Relaxed structures: Fm-3m TiN(100) on Cmcm DyCl3(001)

10 cells of TiN(100) on 4 of DyCl3(001), with [010] along [310]; the film is strained by +3.2% and −3.6% in the plane and +0.4% along its normal. The learned potential PET-MAD placed the film on the substrate, for up to three pairs of terminations. DFT then relaxed up to 6 Å on each side of the interface, with the rest of the substrate held and the rest of the film rigid, and the same atoms of each slab alone.

The interface (60 Cl, 20 Dy, 60 N and 60 Ti atoms), relaxed in r2SCAN+rVV10:
200
Lattice="5.6654 5.8993 0 -9.4423 5.8993 0 0 0 48" pbc="T T F"
Cl -5.668 3.868 7.254
Cl -1.891 3.868 7.254
Cl 1.886 3.868 7.254
Cl -3.779 9.767 7.254
Cl -7.555 6.902 8.793
Cl -3.779 6.902 8.793
Cl -0.002 6.902 8.793
Cl 3.775 6.902 8.793
Dy -3.781 2.907 8.928
Dy -0.004 2.907 8.928
Dy -5.669 8.806 8.928
Dy -1.892 8.806 8.928
Cl -5.667 4.179 10.471
Cl -1.89 4.179 10.471
Cl 1.887 4.179 10.471
Cl -3.779 10.078 10.471
Cl 0.001 1.736 11.586
Cl -5.664 7.636 11.586
Cl -1.887 7.636 11.586
Cl 1.89 7.636 11.586
Dy -1.889 3.03 13.154
Dy 1.889 3.03 13.154
Cl -7.554 4.886 13.154
Cl -3.777 4.886 13.154
Cl 0 4.886 13.154
Cl 3.777 4.886 13.154
Dy -3.777 8.929 13.154
Dy 0 8.929 13.154
Cl 0 1.742 14.706
Cl -5.665 7.641 14.706
Cl -1.889 7.641 14.706
Cl 1.889 7.641 14.706
Cl -5.665 4.157 15.833
Cl -1.889 4.157 15.833
Cl 1.889 4.157 15.833
Cl -3.777 10.056 15.833
Dy -3.777 2.869 17.385
Dy 0 2.869 17.385
Cl -7.554 6.913 17.385
Cl -3.777 6.913 17.385
Cl 0 6.913 17.385
Cl 3.777 6.913 17.385
Dy -5.665 8.768 17.385
Dy -1.889 8.768 17.385
Cl -5.665 4.157 18.938
Cl -1.889 4.157 18.938
Cl 1.889 4.157 18.938
Cl -3.777 10.056 18.938
Cl 0 1.742 20.065
Cl -5.665 7.641 20.065
Cl -1.889 7.641 20.065
Cl 1.889 7.641 20.065
Dy -1.889 3.03 21.617
Dy 1.889 3.03 21.617
Cl -7.554 4.886 21.617
Cl -3.777 4.886 21.617
Cl 0 4.886 21.617
Cl 3.777 4.886 21.617
Dy -3.777 8.929 21.617
Dy 0 8.929 21.617
Cl -0.006 1.733 23.219
Cl -1.886 7.644 23.223
Cl 1.886 7.63 23.22
Cl -5.662 7.66 23.232
Cl 1.879 4.23 24.242
Cl -3.775 10.143 24.245
Cl -5.651 4.237 24.253
Cl -1.896 4.223 24.256
Dy -3.783 2.956 25.778
Dy -0.018 2.963 25.765
Dy -5.664 8.949 25.801
Dy -1.871 8.899 25.77
Cl -7.522 7.032 26.114
Cl -3.792 7.055 26.134
Cl -0.017 6.998 26.155
Cl 3.774 6.965 26.158
Cl -5.589 4.134 27.421
Cl -1.98 4.103 27.421
Cl 1.739 4.142 27.393
Cl -3.619 10.079 27.403
N -3.737 2.556 30.035
N -0.698 2.556 30.05
N 2.314 2.556 30.087
Ti -5.36 4.046 30.141
Ti -2.304 4.036 30.144
N -6.97 5.526 30.062
N -3.932 5.525 30.054
N -0.893 5.525 30.069
N 2.128 5.529 30.099
N 5.121 5.529 30.096
N -4.133 8.455 30.084
N -1.113 8.456 30.05
Ti 0.89 1.09 30.218
Ti 0.733 4.035 30.185
Ti 3.718 4.041 30.229
Ti -5.54 6.99 30.215
Ti -2.522 6.991 30.209
Ti 0.507 6.991 30.206
Ti 3.538 6.988 30.213
Ti -2.734 9.948 30.176
N 0.886 1.093 32.205
Ti -3.744 2.589 32.202
Ti -0.722 2.583 32.215
Ti 2.3 2.567 32.233
N -5.348 4.04 32.18
N -2.322 4.043 32.181
N 0.7 4.045 32.197
N 3.718 4.042 32.214
Ti -6.948 5.497 32.217
Ti -3.927 5.493 32.207
Ti -0.908 5.505 32.211
Ti 2.109 5.522 32.23
Ti 5.139 5.517 32.233
N -5.533 6.986 32.2
N -2.512 6.988 32.195
N 0.505 6.998 32.194
N 3.529 7 32.201
Ti -4.114 8.466 32.228
Ti -1.099 8.481 32.206
N -2.705 9.938 32.194
Ti 0.887 1.092 34.301
N -3.742 2.569 34.344
N -0.72 2.569 34.349
Ti -5.347 4.043 34.284
Ti -2.324 4.043 34.284
Ti 0.696 4.044 34.293
Ti 3.718 4.043 34.302
N -3.929 5.517 34.346
N -0.908 5.519 34.347
Ti -5.533 6.989 34.3
Ti -2.513 6.991 34.293
Ti 0.51 6.992 34.292
Ti 3.53 6.995 34.298
N -1.097 8.466 34.346
Ti -2.703 9.942 34.292
N 2.302 2.568 34.358
N -6.95 5.517 34.35
N 2.115 5.519 34.356
N 5.136 5.518 34.358
N -4.119 8.466 34.355
N 0.887 1.093 36.438
N -5.345 4.042 36.438
N -2.323 4.042 36.438
N 0.698 4.042 36.438
N 3.72 4.042 36.438
N -5.534 6.992 36.438
N -2.512 6.992 36.438
N 0.509 6.992 36.438
N 3.531 6.992 36.438
N -2.701 9.942 36.438
Ti -3.741 2.57 36.467
Ti -0.72 2.57 36.467
Ti 2.302 2.57 36.467
Ti -6.952 5.519 36.467
Ti -3.93 5.519 36.467
Ti -0.909 5.519 36.467
Ti 2.113 5.519 36.467
Ti 5.135 5.519 36.467
Ti -4.119 8.469 36.467
Ti -1.097 8.469 36.467
Ti 0.886 1.091 38.55
N -3.74 2.566 38.572
N -0.718 2.566 38.572
N 2.304 2.566 38.572
Ti -5.346 4.04 38.55
Ti -2.324 4.04 38.55
Ti 0.697 4.04 38.55
Ti 3.719 4.04 38.55
N -6.95 5.516 38.572
N -3.928 5.516 38.572
N -0.907 5.516 38.572
N 2.115 5.516 38.572
N 5.136 5.516 38.572
Ti -5.534 6.99 38.55
Ti -2.513 6.99 38.55
Ti 0.509 6.99 38.55
Ti 3.53 6.99 38.55
N -4.117 8.466 38.572
N -1.096 8.466 38.572
Ti -2.702 9.94 38.55
Ti -3.738 2.565 40.555
Ti -0.716 2.565 40.555
Ti 2.305 2.565 40.555
Ti -6.948 5.515 40.555
Ti -3.927 5.515 40.555
Ti -0.905 5.515 40.555
Ti 2.116 5.515 40.555
Ti 5.138 5.515 40.555
Ti -4.116 8.464 40.555
Ti -1.094 8.464 40.555
N 0.889 1.092 40.745
N -5.343 4.042 40.745
N -2.322 4.042 40.745
N 0.7 4.042 40.745
N 3.721 4.042 40.745
N -5.532 6.991 40.745
N -2.511 6.991 40.745
N 0.511 6.991 40.745
N 3.532 6.991 40.745
N -2.7 9.941 40.745

The strained slab of Fm-3m TiN(100) alone (60 N and 60 Ti atoms), relaxed in r2SCAN+rVV10:
120
Lattice="5.6654 5.8993 0 -9.4423 5.8993 0 0 0 24" pbc="T T F"
N -3.74 2.579 6.647
N -0.719 2.579 6.647
N 2.303 2.579 6.647
N -6.95 5.528 6.647
N -3.929 5.528 6.647
N -0.907 5.528 6.647
N 2.114 5.528 6.647
N 5.136 5.528 6.647
N -4.118 8.478 6.647
N -1.096 8.478 6.647
Ti 0.887 1.104 6.817
Ti -5.345 4.053 6.817
Ti -2.324 4.053 6.817
Ti 0.697 4.054 6.817
Ti 3.719 4.053 6.817
Ti -5.534 7.003 6.817
Ti -2.512 7.003 6.817
Ti 0.509 7.003 6.817
Ti 3.531 7.003 6.817
Ti -2.701 9.952 6.817
N 0.887 1.104 8.804
Ti -3.74 2.579 8.829
Ti -0.719 2.579 8.829
Ti 2.303 2.579 8.829
N -5.345 4.053 8.804
N -2.324 4.054 8.804
N 0.698 4.053 8.804
N 3.719 4.054 8.804
Ti -6.95 5.528 8.829
Ti -3.929 5.529 8.829
Ti -0.907 5.528 8.829
Ti 2.114 5.529 8.829
Ti 5.136 5.528 8.829
N -5.534 7.003 8.804
N -2.512 7.003 8.804
N 0.509 7.003 8.804
N 3.531 7.003 8.804
Ti -4.118 8.478 8.829
Ti -1.097 8.479 8.829
N -2.701 9.953 8.805
Ti 0.887 1.104 10.896
Ti -5.346 4.054 10.896
Ti -2.324 4.054 10.896
Ti 0.697 4.054 10.896
Ti 3.719 4.054 10.896
Ti -5.534 7.003 10.896
Ti -2.513 7.004 10.896
Ti 0.51 7.003 10.896
Ti 3.53 7.004 10.896
Ti -2.702 9.953 10.896
N -3.74 2.579 10.96
N -0.719 2.579 10.96
N 2.303 2.579 10.96
N -6.951 5.529 10.96
N -3.929 5.529 10.96
N -0.907 5.529 10.96
N 2.114 5.529 10.96
N 5.136 5.529 10.96
N -4.118 8.478 10.96
N -1.096 8.478 10.96
N 0.887 1.103 13.046
N -5.345 4.053 13.046
N -2.323 4.053 13.046
N 0.699 4.053 13.046
N 3.72 4.053 13.046
N -5.533 7.002 13.046
N -2.512 7.002 13.046
N 0.51 7.002 13.046
N 3.531 7.002 13.046
N -2.701 9.952 13.046
Ti -3.741 2.58 13.075
Ti -0.719 2.58 13.075
Ti 2.302 2.58 13.075
Ti -6.951 5.53 13.075
Ti -3.93 5.53 13.075
Ti -0.908 5.53 13.075
Ti 2.113 5.53 13.075
Ti 5.135 5.53 13.075
Ti -4.119 8.479 13.075
Ti -1.097 8.479 13.075
Ti 0.887 1.101 15.159
N -3.739 2.577 15.18
N -0.718 2.577 15.18
N 2.304 2.577 15.18
Ti -5.345 4.051 15.159
Ti -2.324 4.051 15.159
Ti 0.698 4.051 15.159
Ti 3.719 4.051 15.159
N -6.95 5.526 15.18
N -3.928 5.526 15.18
N -0.906 5.526 15.18
N 2.115 5.526 15.18
N 5.137 5.526 15.18
Ti -5.534 7 15.159
Ti -2.513 7 15.159
Ti 0.509 7 15.159
Ti 3.531 7 15.159
N -4.117 8.476 15.18
N -1.095 8.476 15.18
Ti -2.701 9.95 15.159
Ti -3.737 2.576 17.164
Ti -0.716 2.576 17.164
Ti 2.306 2.576 17.164
Ti -6.948 5.525 17.164
Ti -3.926 5.525 17.164
Ti -0.905 5.525 17.164
Ti 2.117 5.525 17.164
Ti 5.138 5.525 17.164
Ti -4.115 8.475 17.164
Ti -1.094 8.475 17.164
N 0.889 1.103 17.353
N -5.343 4.052 17.353
N -2.322 4.052 17.353
N 0.7 4.052 17.353
N 3.722 4.052 17.353
N -5.532 7.002 17.353
N -2.51 7.002 17.353
N 0.511 7.002 17.353
N 3.533 7.002 17.353
N -2.699 9.951 17.353
